Relaxed structures: Fd-3m Ge(100) on Pnma SrSnO3(010)

2 cells of Ge(100) on 1 of SrSnO3(010), with [010] along [001]; the film is strained by +1.1% and +1.1% in the plane and −1.0% along its normal. The learned potential PET-MAD placed the film on the substrate, for up to three pairs of terminations. DFT then relaxed up to 6 Å on each side of the interface, with the rest of the substrate held and the rest of the film rigid, and the same atoms of each slab alone.

The interface (Ge32H4O30Sn10Sr10), relaxed in r2SCAN+rVV10:
86
Lattice="5.7181 0 0 0 5.7189 0 0 0 56" pbc="T T F"
O 0.296 0.087 6.71
O 2.564 2.946 6.711
Sr 0.093 2.667 6.886
Sr 2.773 5.524 6.886
O 4.036 1.17 8.51
O 4.541 4.031 8.507
Sn 2.87 2.846 8.724
Sn 5.71 5.705 8.723
O 1.186 1.665 9.003
O 1.673 4.523 9.001
Sr 2.837 0.162 10.781
O 3.232 2.777 10.753
Sr 0.024 3.024 10.78
O 5.347 5.635 10.752
O 1.242 1.615 12.492
O 1.617 4.475 12.492
Sn 0 0 12.774
Sn 2.859 2.859 12.774
O 4.101 1.244 13.057
O 4.476 4.103 13.057
O 0.38 0.071 14.795
Sr 5.689 2.712 14.795
O 2.479 2.93 14.795
Sr 2.888 5.571 14.795
O 4.101 1.244 16.533
O 4.476 4.103 16.533
Sn 0 0 16.815
Sn 2.859 2.859 16.815
O 1.242 1.615 17.097
O 1.617 4.475 17.097
Sr 2.83 0.148 18.835
O 3.24 2.789 18.835
Sr 0.029 3.007 18.835
O 5.338 5.648 18.835
O 1.279 1.584 20.498
O 1.584 4.453 20.634
Sn 2.859 2.861 20.838
Sn 0.004 0.023 20.863
O 4.152 1.296 21.083
O 4.428 4.16 21.157
O 2.432 2.653 22.83
Sr 5.694 2.756 22.816
O 0.392 0.214 22.911
Sr 2.89 5.692 22.866
O 4.375 4.206 24.331
O 4.286 1.437 24.561
Sn 2.919 2.919 24.759
O 1.652 4.465 24.854
Sn 5.678 5.629 24.915
O 1.562 1.682 25.654
Ge 1.462 1.602 27.481
Ge 5.417 5.555 27.507
Ge 3.488 0.78 28.677
Ge 0.642 3.626 28.679
Ge 4.867 2.263 30.114
Ge 2.131 4.998 30.112
Ge 0.639 0.77 31.458
Ge 3.505 3.637 31.577
Ge 2.073 2.205 32.919
Ge 4.932 5.064 32.919
Ge 3.502 0.775 34.319
Ge 0.643 3.634 34.319
Ge 4.932 2.205 35.72
Ge 2.073 5.064 35.72
Ge 0.643 0.775 37.121
Ge 3.502 3.634 37.121
Ge 2.073 2.205 38.522
Ge 4.932 5.064 38.522
Ge 3.502 0.775 39.923
Ge 0.643 3.634 39.923
Ge 4.932 2.205 41.323
Ge 2.073 5.064 41.323
Ge 0.643 0.775 42.724
Ge 3.502 3.634 42.724
Ge 2.073 2.206 44.126
Ge 4.932 5.065 44.126
Ge 3.501 0.775 45.535
Ge 0.642 3.634 45.535
Ge 4.929 2.207 46.929
Ge 2.07 5.067 46.929
Ge 0.654 0.789 48.292
Ge 3.513 3.649 48.292
H 1.512 1.644 49.211
H 4.371 4.504 49.211
H 2.679 2.813 49.25
H 5.538 5.673 49.25

The strained slab of Fd-3m Ge(100) alone (Ge32H4), relaxed in r2SCAN+rVV10:
36
Lattice="5.7181 0 0 0 5.7189 0 0 0 35.84" pbc="T T F"
Ge 5.338 5.473 6.848
Ge 1.346 1.482 7.649
Ge 3.557 0.687 8.421
Ge 0.554 3.692 8.42
Ge 4.838 2.225 9.88
Ge 2.095 4.968 9.88
Ge 0.62 0.749 11.241
Ge 3.489 3.619 11.354
Ge 2.054 2.182 12.702
Ge 4.913 5.042 12.702
Ge 3.483 0.753 14.103
Ge 0.624 3.612 14.103
Ge 4.913 2.182 15.503
Ge 2.054 5.042 15.503
Ge 0.624 0.753 16.904
Ge 3.483 3.612 16.904
Ge 2.054 2.182 18.305
Ge 4.913 5.042 18.305
Ge 3.483 0.753 19.706
Ge 0.624 3.612 19.706
Ge 4.913 2.182 21.107
Ge 2.054 5.042 21.107
Ge 0.624 0.753 22.508
Ge 3.483 3.612 22.508
Ge 2.054 2.183 23.91
Ge 4.913 5.043 23.91
Ge 3.482 0.752 25.318
Ge 0.623 3.612 25.318
Ge 4.91 2.185 26.712
Ge 2.051 5.044 26.712
Ge 0.635 0.767 28.075
Ge 3.494 3.627 28.075
H 1.493 1.622 28.994
H 2.66 2.791 29.034
H 4.352 4.481 28.994
H 5.52 5.651 29.034

The interface (Ge32H4O30Sn10Sr10), relaxed in r2SCAN+rVV10:
86
Lattice="5.7181 0 0 0 5.7189 0 0 0 56" pbc="T T F"
O 1.213 1.623 6.997
O 1.645 4.479 7.011
Sn 2.814 2.834 7.249
Sn 0.049 5.696 7.252
O 4.166 1.301 7.451
O 4.414 4.16 7.451
O 0.363 0.06 9.247
Sr 5.685 2.729 9.173
O 2.499 2.912 9.245
Sr 2.895 5.586 9.174
O 4.093 1.233 10.968
O 4.484 4.094 10.964
Sn 5.715 0 11.259
Sn 2.863 2.859 11.259
O 1.242 1.615 11.535
O 1.617 4.475 11.535
Sr 2.83 0.148 13.273
O 3.24 2.789 13.273
Sr 0.029 3.007 13.273
O 5.338 5.648 13.273
O 1.242 1.615 15.011
O 1.617 4.475 15.011
Sn 0 0 15.293
Sn 2.859 2.859 15.293
O 4.101 1.244 15.575
O 4.476 4.103 15.575
O 0.38 0.071 17.314
Sr 5.689 2.712 17.314
O 2.479 2.93 17.314
Sr 2.888 5.571 17.314
O 4.101 1.244 19.052
O 4.476 4.103 19.052
Sn 0 0 19.334
Sn 2.859 2.859 19.334
O 1.242 1.615 19.616
O 1.617 4.475 19.616
Sr 2.829 0.155 21.333
Sr 0.028 3.017 21.332
O 3.237 2.776 21.357
O 5.34 5.655 21.356
O 1.206 1.655 23.118
O 1.652 4.513 23.119
Sn 2.863 2.858 23.367
Sn 5.71 5.718 23.368
O 4.523 4.071 23.621
O 4.066 1.211 23.679
Sr 5.656 2.647 25.341
O 0.38 0.171 25.394
O 2.597 3.024 25.396
Sr 2.801 5.512 25.361
Ge 5.4 5.266 27.143
Ge 2.425 2.374 27.273
Ge 4.553 1.584 28.371
Ge 1.661 4.442 28.439
Ge 3.093 0.174 29.826
Ge 0.216 3.018 29.852
Ge 1.637 1.571 31.246
Ge 4.486 4.434 31.247
Ge 0.204 0.142 32.649
Ge 3.064 3.002 32.649
Ge 4.493 1.572 34.05
Ge 1.634 4.431 34.05
Ge 3.064 0.142 35.45
Ge 0.204 3.002 35.45
Ge 1.634 1.572 36.851
Ge 4.493 4.431 36.851
Ge 0.204 0.142 38.252
Ge 3.064 3.002 38.252
Ge 4.493 1.572 39.653
Ge 1.634 4.431 39.653
Ge 3.064 0.142 41.054
Ge 0.204 3.002 41.054
Ge 1.634 1.572 42.454
Ge 4.493 4.431 42.454
Ge 0.205 0.143 43.856
Ge 3.064 3.003 43.856
Ge 4.492 1.572 45.265
Ge 1.633 4.431 45.265
Ge 3.061 0.145 46.659
Ge 0.202 3.004 46.659
Ge 1.645 1.587 48.022
Ge 4.504 4.446 48.022
H 2.502 2.441 48.941
H 5.362 5.301 48.941
H 0.811 0.751 48.98
H 3.67 3.611 48.98
